Relaxed structures from a DFT study of antisite disorder in MoSi2 (I4/mmm); long-range order parameter 0.76, where 1 is ordered and 0 random

They can include metastable forms, forms that only their symmetry keeps from distorting, and reference structures, such as a clean host or a free molecule. Many lattices were held, and may come from another functional. Learned potentials proposed many of the starting structures, and made any amorphous part.

A periodic cell (63 Mo and 126 Si atoms), relaxed in PBEsol with the lattice free:
189
Lattice="-11.1757 4.8424 3.9188 6.4365 9.6707 7.9958 1.5298 8.0834 -11.9605" pbc="T T T"
Si 1.573 8.07 -9.216
Si 1.65 11.416 -9.198
Mo -0.043 6.409 -7.982
Mo -3.165 9.686 -7.987
Si -0.286 10.102 -8.017
Mo -6.465 12.913 -8.015
Mo -9.623 12.9 -7.903
Mo -0.046 12.947 -7.941
Mo 3.171 12.958 -7.871
Si -4.86 11.217 -6.76
Si -1.614 8.009 -6.708
Si 1.545 8.094 -6.723
Si -8.021 11.325 -6.693
Si 1.632 11.389 -6.634
Si -1.833 11.579 -6.572
Si -1.72 14.505 -6.628
Si 1.488 14.528 -6.583
Si 4.826 14.491 -6.632
Si -8.029 14.576 -6.608
Si -0.157 6.268 -5.397
Si -3.195 6.409 -5.372
Si -6.469 9.6 -5.445
Si 0.038 9.695 -5.389
Si -3.093 9.667 -5.331
Si 3.262 9.733 -5.306
Si -6.415 12.931 -5.306
Si -0.058 12.96 -5.328
Si 3.173 12.975 -5.263
Mo -3.737 12.968 -5.218
Si -0.051 16.12 -5.247
Si 6.38 16.185 -5.205
Si 3.171 16.144 -5.08
Mo -4.798 8.003 -4.156
Mo -4.92 11.054 -4.157
Mo -1.55 11.294 -4.09
Mo -1.734 14.575 -4.075
Mo -1.635 4.764 -4.034
Mo 1.58 4.912 -4.037
Si 1.278 7.686 -4.015
Mo -1.535 7.977 -4.048
Mo -7.979 11.248 -4.049
Mo 1.583 11.316 -4.048
Mo 4.799 11.392 -3.978
Mo 1.547 14.535 -3.993
Mo -7.985 14.58 -4.004
Mo 4.79 14.561 -3.986
Mo -4.908 14.792 -3.969
Mo 4.83 17.742 -3.807
Si 0.624 2.698 -3.288
Si -9.594 9.691 -2.773
Si 0.017 9.694 -2.807
Si 3.219 9.723 -2.772
Si -0.119 12.964 -2.795
Si -3.222 6.301 -2.706
Si -6.365 9.591 -2.679
Mo -3.391 9.706 -2.685
Mo -6.047 12.852 -2.694
Si -6.449 16.237 -2.652
Si -3.289 16.177 -2.699
Si -0.191 6.227 -2.613
Si 3.071 13.024 -2.612
Si 3.087 16.043 -2.567
Si -0.055 16.074 -2.637
Si 6.408 16.117 -2.607
Si 3.241 19.419 -2.593
Mo -3.284 12.701 -2.36
Mo -1.112 2.19 -1.675
Si -1.634 10.996 -1.492
Si -1.794 14.527 -1.453
Si -1.576 17.72 -1.466
Si -1.663 8.049 -1.38
Si 1.584 8.039 -1.429
Si -8.087 8.162 -1.448
Si -7.957 11.33 -1.422
Si 1.669 11.319 -1.42
Si 4.803 11.305 -1.394
Si -4.792 17.826 -1.379
Si 1.719 17.835 -1.396
Si -1.673 4.665 -1.322
Si 1.512 4.87 -1.261
Si -4.757 7.951 -1.274
Si 4.754 14.513 -1.336
Si -4.75 14.625 -1.335
Si 4.795 17.669 -1.286
Mo -5.204 5.393 -1.242
Si -4.831 11.138 -1.24
Mo 0.742 14.352 -0.881
Mo 0.057 9.702 -0.173
Mo 3.237 9.674 -0.197
Mo -0.05 6.463 -0.093
Mo 3.163 6.482 -0.101
Mo -3.244 16.265 -0.077
Mo 0.015 19.301 -0.063
Mo -3.172 19.385 -0.065
Mo -6.421 9.603 0
Mo -6.391 12.91 -0.025
Mo 3.262 12.852 -0.026
Mo 3.199 16.15 -0.001
Mo -3.09 6.463 0.095
Si -6.814 6.678 0.145
Mo -3.167 9.596 0.118
Si 0.151 16.516 0.093
Mo -3.169 3.258 0.172
Si -0.206 12.382 0.212
Si -2.851 12.45 0.153
Mo 0.083 3.358 0.289
Si 1.55 8.111 1.018
Si -1.507 14.591 1.008
Si -1.553 1.667 1.234
Si 1.662 11.14 1.223
Si 4.793 11.259 1.192
Si -4.788 14.564 1.194
Si -1.698 17.794 1.245
Si -4.781 4.889 1.258
Si -4.76 8.054 1.345
Si -4.838 11.21 1.321
Si -7.932 11.266 1.252
Si 1.757 14.457 1.289
Si 4.752 14.48 1.255
Si -4.818 17.805 1.25
Si 1.771 17.823 1.35
Si -7.974 4.746 1.356
Si -1.546 4.924 1.412
Si 1.698 4.996 1.412
Si -1.509 8.046 1.391
Si -8.156 8.236 1.395
Si -1.392 10.72 1.605
Si 3.258 9.546 2.436
Si -6.361 12.91 2.537
Si 6.302 12.935 2.514
Si -3.196 16.119 2.529
Si -6.388 3.226 2.618
Si -3.285 3.419 2.631
Si -3.19 12.86 2.612
Si 3.245 12.916 2.626
Si -0.01 16.148 2.553
Si -3.18 19.379 2.61
Si -6.399 6.501 2.687
Si -3.186 6.48 2.691
Si -3.245 9.621 2.71
Si -6.405 9.68 2.657
Si -0.013 12.778 2.66
Si -9.676 6.535 2.785
Si 0.108 6.662 2.807
Mo 2.722 7.023 2.831
Mo 0.658 9.501 2.95
Mo 4.77 11.21 3.735
Mo -1.598 14.476 3.726
Mo 1.536 14.568 3.747
Mo -4.777 14.475 3.832
Mo -4.856 4.88 3.931
Si 2.086 11.107 3.897
Mo -4.768 11.309 3.944
Mo -1.589 17.737 3.902
Mo -4.765 17.769 3.874
Mo -7.996 8.117 3.951
Mo -4.824 8.104 3.984
Mo -1.627 11.292 4.029
Mo -1.685 8.035 4.09
Si 2.099 8.54 4.645
Si -0.043 16.129 5.012
Si -6.425 12.834 5.148
Si -3.208 16.077 5.077
Si -6.458 6.565 5.225
Si 0.241 12.788 5.186
Si -3.157 12.94 5.22
Si -0.168 9.646 5.326
Si -3.251 9.699 5.27
Si -6.516 9.863 5.317
Mo 2.759 12.762 5.397
Si 3.607 10.087 5.671
Si -1.261 14.335 6.386
Si -4.85 14.477 6.445
Si -4.865 8.019 6.546
Si -7.984 8.181 6.622
Si -4.851 11.436 6.592
Si -1.52 11.383 6.644
Si 1.727 11.224 6.92
Si -2.904 15.626 7.475
Si -3.484 9.673 7.808
Mo -6.32 9.774 7.911
Mo -3.181 13.039 7.915
Mo 0.048 9.701 7.952
Mo 0.073 12.855 8.031
Mo -6.31 12.971 7.963
Si -1.576 11.33 9.226
Si -4.776 11.42 9.248
Si -4.85 14.497 9.352
Si -3.157 12.945 10.634

A periodic cell (63 Mo and 126 Si atoms), relaxed in PBEsol with the lattice free:
189
Lattice="-11.4828 4.7906 3.984 6.4954 9.4559 7.9318 -1.6568 7.92 -11.9193" pbc="T T T"
Mo -1.688 7.928 -11.789
Si -1.612 7.872 -9.174
Si -8.18 10.94 -8.924
Si -3.64 9.664 -8.165
Mo -6.21 9.494 -8.007
Mo 0.049 9.476 -8.01
Mo -0.066 12.594 -7.996
Mo -3.342 12.671 -7.938
Si -1.733 10.993 -6.855
Si -11.53 11.119 -6.671
Si -4.73 7.928 -6.607
Mo -2.156 8.449 -6.628
Si -5.071 11.292 -6.557
Si -11.469 14.218 -6.575
Mo -8.114 10.524 -6.109
Si 0.052 9.297 -5.358
Si 0.265 12.791 -5.45
Si -2.979 15.611 -5.42
Si -3.137 6.319 -5.263
Si -0.116 6.352 -5.337
Si -10.148 9.539 -5.292
Si -6.141 9.455 -5.308
Si -9.75 12.538 -5.295
Si -6.778 12.665 -5.265
Si -3.423 12.812 -5.298
Si 3.336 15.714 -5.317
Si -2.847 10.075 -4.825
Si -1.438 13.782 -4.078
Mo -1.624 4.73 -3.961
Mo -8.131 8.013 -3.965
Mo 1.53 11.016 -4.002
Mo -8.283 14.327 -3.985
Mo -5.044 14.472 -4.001
Mo -4.842 7.925 -3.902
Mo -1.619 7.922 -3.897
Mo -11.576 11.097 -3.931
Mo -4.905 11.226 -3.893
Mo 1.675 14.242 -3.874
Si -1.077 11.266 -3.753
Si -8.213 10.711 -3.709
Si -2.047 17.683 -3.651
Si -4.666 17.108 -3.64
Si -6.679 18.815 -2.791
Si -0.02 6.263 -2.689
Si -6.441 6.417 -2.661
Si -9.901 12.64 -2.732
Si -6.616 12.763 -2.708
Si -3.36 12.804 -2.719
Mo -0.645 15.794 -2.741
Si -9.924 15.855 -2.68
Si -6.827 15.938 -2.674
Si 0.075 18.885 -2.655
Si -3.204 6.292 -2.638
Si -10.008 9.398 -2.607
Si -6.424 9.432 -2.604
Si 0.021 9.388 -2.619
Si -3.339 9.454 -2.552
Si 3.15 12.643 -2.649
Si 3.245 15.771 -2.603
Si 0.222 12.829 -2.519
Si -3.157 15.568 -2.519
Si 1.387 17.092 -1.517
Si -1.53 4.612 -1.374
Si -8.196 7.888 -1.407
Si -8.326 14.263 -1.355
Si -5.211 14.422 -1.391
Si -8.425 17.558 -1.351
Si -4.854 4.71 -1.319
Si -4.885 7.878 -1.27
Si -1.64 7.884 -1.312
Si 1.54 7.906 -1.334
Si 1.608 11.013 -1.324
Si -8.245 11.064 -1.28
Si -4.991 11.087 -1.283
Si 1.603 14.356 -1.282
Si -1.571 11.049 -1.211
Si -5.018 17.353 -1.211
Si -1.592 14.188 -1.077
Si -1.684 17.424 -1.044
Si -3.785 12.966 -0.186
Si -9.433 6.099 -0.123
Mo 3.153 9.412 -0.057
Mo -9.859 9.572 -0.066
Mo -6.71 12.67 -0.074
Mo -3.581 18.933 -0.055
Mo -3.274 3.14 0
Mo -6.524 6.305 0.021
Mo -3.268 6.313 0.008
Mo 0.009 6.283 -0.032
Mo 0.003 9.436 -0.017
Mo -6.572 9.491 -0.012
Mo -3.28 9.49 -0.023
Mo -9.854 12.646 -0.018
Mo 0.098 12.61 -0.023
Mo 3.197 12.609 -0.009
Mo 3.257 15.737 0.006
Mo -6.768 15.872 -0.038
Mo 0.009 3.121 0.064
Mo -3.405 15.743 0.104
Mo -6.675 18.908 0.069
Mo 0.017 15.85 0.154
Mo -11.034 7.447 1.163
Si -1.874 11.357 1.236
Si -1.651 1.564 1.272
Si -4.973 4.71 1.295
Si -1.641 4.743 1.283
Si 1.568 4.694 1.33
Si -8.29 7.918 1.288
Si -4.901 7.921 1.299
Si -1.66 7.914 1.279
Si 1.596 7.854 1.285
Si -8.24 11.034 1.266
Si 1.62 11.005 1.295
Si -4.872 11.112 1.309
Si -8.315 14.224 1.294
Si 1.668 14.232 1.347
Si 4.866 14.17 1.33
Si -5.385 14.354 1.325
Si -7.998 4.557 1.411
Si -1.348 14.179 1.4
Si -5.052 17.343 1.37
Si -1.682 17.418 1.383
Mo -3.406 13.274 2.205
Si -0.234 9.663 2.531
Si 0.048 3.181 2.583
Si -3.372 3.351 2.578
Si -3.31 6.345 2.631
Si -0.057 6.27 2.577
Si -10.025 9.376 2.562
Si 3.271 9.429 2.571
Si -6.493 9.475 2.599
Si -6.644 12.598 2.603
Si 0.083 12.598 2.626
Si 3.227 12.638 2.64
Si -6.782 15.881 2.643
Si -6.579 6.356 2.655
Si -3.301 9.513 2.711
Si 0.081 15.863 2.674
Si -6.662 18.969 2.683
Si -3.322 15.783 2.776
Si -9.8 6.279 2.871
Si 3.065 6.515 2.892
Mo -1.543 7.896 3.833
Mo -1.776 11.189 3.783
Mo -4.996 7.917 3.904
Si -8.441 10.937 3.87
Mo 1.641 10.977 3.885
Mo 4.73 11.037 3.886
Mo -4.977 11.088 3.905
Mo -5.353 14.299 3.898
Mo -8.212 4.762 3.96
Mo -4.929 4.78 3.979
Mo -8.192 8.044 3.968
Mo -1.301 14.235 3.956
Mo 1.701 14.199 3.981
Mo -5.035 17.36 3.98
Si 1.077 8.543 4.299
Si -3.383 12.871 4.78
Si 0.163 6.357 5.097
Si 3.362 9.457 5.22
Si -6.567 9.566 5.243
Si 0.052 12.502 5.232
Si -6.62 12.589 5.232
Si -6.605 6.349 5.255
Si -3.353 6.435 5.251
Mo 2.81 7.019 5.335
Si 3.249 12.617 5.252
Mo -3.276 15.277 5.347
Si -6.749 15.862 5.264
Mo -3.205 9.113 5.809
Mo -0.404 9.948 5.85
Si -2.332 11.316 6.339
Si -4.885 11.042 6.504
Si -1.318 14.119 6.489
Si -5.207 14.312 6.456
Si -8.258 7.959 6.582
Si -5.217 8.047 6.618
Si 1.767 10.918 6.575
Si 4.885 11.105 6.585
Si -4.925 17.202 6.604
Si 1.286 8.328 6.839
Mo 3.41 9.404 7.843
Mo -6.401 12.679 7.823
Mo -3.26 12.993 7.803
Mo 0.014 12.504 7.915
Mo -6.765 9.574 7.953
Si -4.949 14.466 9.103
Si -1.82 11.364 9.361
Mo -3.79 12.657 10.38

A periodic cell (63 Mo and 126 Si atoms), relaxed in PBEsol with the lattice free:
189
Lattice="-4.8663 -4.8062 11.9322 -9.6791 9.6531 0.0384 -6.4237 -9.6554 -7.9459" pbc="T T T"
Si -10.063 -6.069 -7.729
Mo -14.812 -0.989 -6.779
Si -8.137 -7.743 -6.569
Si -11.492 -4.442 -6.568
Si -9.766 -3.112 -5.288
Si -9.646 -6.371 -5.16
Si -6.324 -6.401 -5.249
Si -12.998 -0.348 -5.175
Si -12.946 -3.07 -5.111
Si -16.132 -0.035 -4.937
Mo -8.017 -4.8 -3.951
Mo -4.79 -4.772 -3.965
Mo -8.104 -1.589 -3.951
Mo -11.615 1.411 -4.013
Mo -7.92 -7.952 -3.943
Mo -14.362 -4.905 -3.949
Mo -11.243 -4.813 -3.939
Mo -11.315 -1.638 -3.754
Mo -14.48 1.815 -3.789
Mo -14.585 -1.819 -3.7
Si -9.624 -9.578 -2.727
Si -16.182 -3.567 -2.739
Si -6.443 -3.195 -2.745
Si -9.704 0.098 -2.694
Mo -9.92 2.784 -2.75
Mo -9.907 -6.795 -2.601
Si -12.793 -6.456 -2.628
Si -6.394 -6.297 -2.593
Si -9.618 -3.256 -2.638
Si -6.541 -0.092 -2.561
Si -12.855 3.288 -2.594
Si -12.842 -3.276 -2.529
Si -13.062 -0.069 -2.503
Mo -15.724 -0.006 -2.381
Si -8.288 -5.062 -1.401
Si -4.532 -4.63 -1.402
Si -4.517 -1.641 -1.396
Si -8.262 4.514 -1.442
Si -7.932 -7.942 -1.279
Si -14.387 -4.886 -1.254
Si -11.128 -1.732 -1.263
Si -8.188 -1.525 -1.329
Si -17.73 -1.391 -1.269
Si -8.068 1.747 -1.326
Si -11.203 4.731 -1.315
Si -11.198 -4.853 -1.238
Si -1.376 -1.607 -1.232
Si -4.762 1.436 -1.193
Si -11.347 -8.078 -1.108
Si -11.404 1.606 -1.118
Si -14.546 1.877 -1.135
Si -14.872 -2.127 -1.048
Si -6.59 -3.398 -0.354
Si -7.002 6.522 -0.162
Mo -6.704 0.147 -0.053
Mo -2.802 0.129 -0.095
Mo -12.842 -9.612 0.032
Mo -2.92 -3.207 -0.027
Mo -19.245 -3.145 0.024
Mo -6.331 3.236 -0.004
Mo -9.542 6.219 0.033
Mo -9.639 -9.592 0.056
Mo -16.103 -6.428 0.08
Mo -12.871 -6.426 0.079
Mo -6.431 -6.175 0.107
Mo -12.738 -3.215 0.105
Mo -9.551 -3.23 0.084
Mo -9.745 -0.005 0.086
Mo -12.889 3.312 0.132
Mo -9.707 -6.46 0.172
Si -12.574 -0.313 0.151
Mo -16.133 0.21 0.177
Mo -9.676 3.189 0.16
Si -16.429 -3.419 0.259
Mo -5.13 -1.566 0.995
Si -11.257 -11.176 1.328
Si -4.843 1.238 1.28
Si -10.939 8.078 1.348
Si -14.447 -8.096 1.361
Si -11.272 -8.037 1.407
Si -8.05 -7.954 1.419
Si -17.865 -4.956 1.358
Si -14.413 -4.805 1.365
Si -11.253 -4.848 1.417
Si -4.624 -4.606 1.352
Si -14.492 -1.558 1.358
Si -7.984 -1.513 1.383
Si -17.709 -1.437 1.403
Si -8.083 1.646 1.392
Si -11.26 1.691 1.426
Si -14.533 1.77 1.392
Si -8.034 4.675 1.389
Si -11.2 4.865 1.379
Si -8.313 -5.068 1.482
Si -11.076 -1.74 1.465
Mo -6.69 -3.507 2.057
Si -3.397 -2.737 2.445
Mo -3.059 -0.157 2.482
Si -19.349 -3.007 2.604
Si -6.391 3.162 2.631
Si -9.403 6.504 2.607
Si -12.847 -9.655 2.707
Si -9.659 -9.582 2.697
Si -15.951 -6.444 2.67
Si -12.865 -6.445 2.697
Si -6.382 -6.329 2.727
Si -12.839 -3.223 2.715
Si -6.489 -0.085 2.708
Si -12.842 -0.006 2.74
Si -9.624 0.018 2.726
Si -12.901 3.22 2.746
Si -9.712 -6.489 2.813
Si -16.063 -3.165 2.765
Si -9.577 -3.231 2.789
Si -16.11 0.067 2.755
Si -9.633 3.213 2.78
Si -17.92 -4.791 3.715
Si -11.51 -13.875 3.828
Mo -4.885 1.527 3.813
Si -11.766 5.315 3.761
Mo -11.199 -11.203 4.043
Mo -14.409 -8.138 3.999
Mo -11.291 -8.035 4.039
Mo -14.395 -4.839 3.951
Mo -11.267 -4.833 4.031
Mo -14.454 -1.609 3.964
Mo -11.245 -1.583 4.021
Mo -17.765 -1.491 3.986
Mo -14.447 1.597 3.978
Mo -11.261 1.616 4.036
Mo -8.011 1.611 4.031
Mo -8.036 -8.006 4.066
Mo -4.768 -4.806 4.056
Mo -8.098 -1.577 4.083
Mo -4.874 -1.53 4.093
Mo -11.287 7.904 4.137
Mo -8.091 -4.871 4.154
Mo -16.678 -6.546 5.019
Si -6.381 -6.423 5.244
Si -6.449 -3.186 5.208
Si -9.652 -9.597 5.334
Si -12.955 -6.466 5.299
Mo -16.463 -3.52 5.278
Si -12.885 -3.21 5.319
Si -9.666 -3.217 5.323
Si -16.088 -0.071 5.305
Si -12.868 -0.052 5.309
Si -9.631 0.032 5.334
Si -6.45 0.025 5.316
Si -12.87 3.221 5.334
Si -9.639 3.216 5.3
Si -12.815 -9.603 5.373
Si -9.658 -6.422 5.37
Si -19.248 -3.23 5.449
Si -3.343 -3.057 5.381
Si -14.792 -5.042 6.505
Si -14.418 1.41 6.538
Si -11.485 -4.975 6.556
Si -4.787 -4.662 6.614
Si -14.61 -1.891 6.578
Si -17.759 -1.554 6.62
Si -11.268 -1.502 6.633
Si -7.969 -1.503 6.647
Si -11.318 4.775 6.591
Si -11.296 -8.012 6.661
Si -8.106 -8.044 6.674
Si -8.025 -4.781 6.684
Si -4.842 -1.504 6.662
Si -11.284 1.622 6.659
Si -8.042 1.649 6.686
Si -5.964 -6.547 7.607
Si -10.036 -3.586 7.822
Mo -12.655 -3.16 7.93
Mo -16.051 -0.169 7.859
Mo -9.779 -6.349 7.975
Mo -6.393 -3.126 7.979
Mo -12.846 0.033 7.962
Mo -9.667 0.062 7.989
Mo -12.999 3.243 8.002
Si -8.563 -2.017 8.952
Mo -7.488 -7.692 9.067
Si -7.717 -5.093 9.17
Si -11.374 1.631 9.25
Si -4.854 -4.599 9.264
Si -11.285 -1.517 9.291
Si -14.538 1.468 9.272
Si -6.865 -2.595 10.613
Si -9.824 0.2 10.592
Si -13.439 3.302 10.598
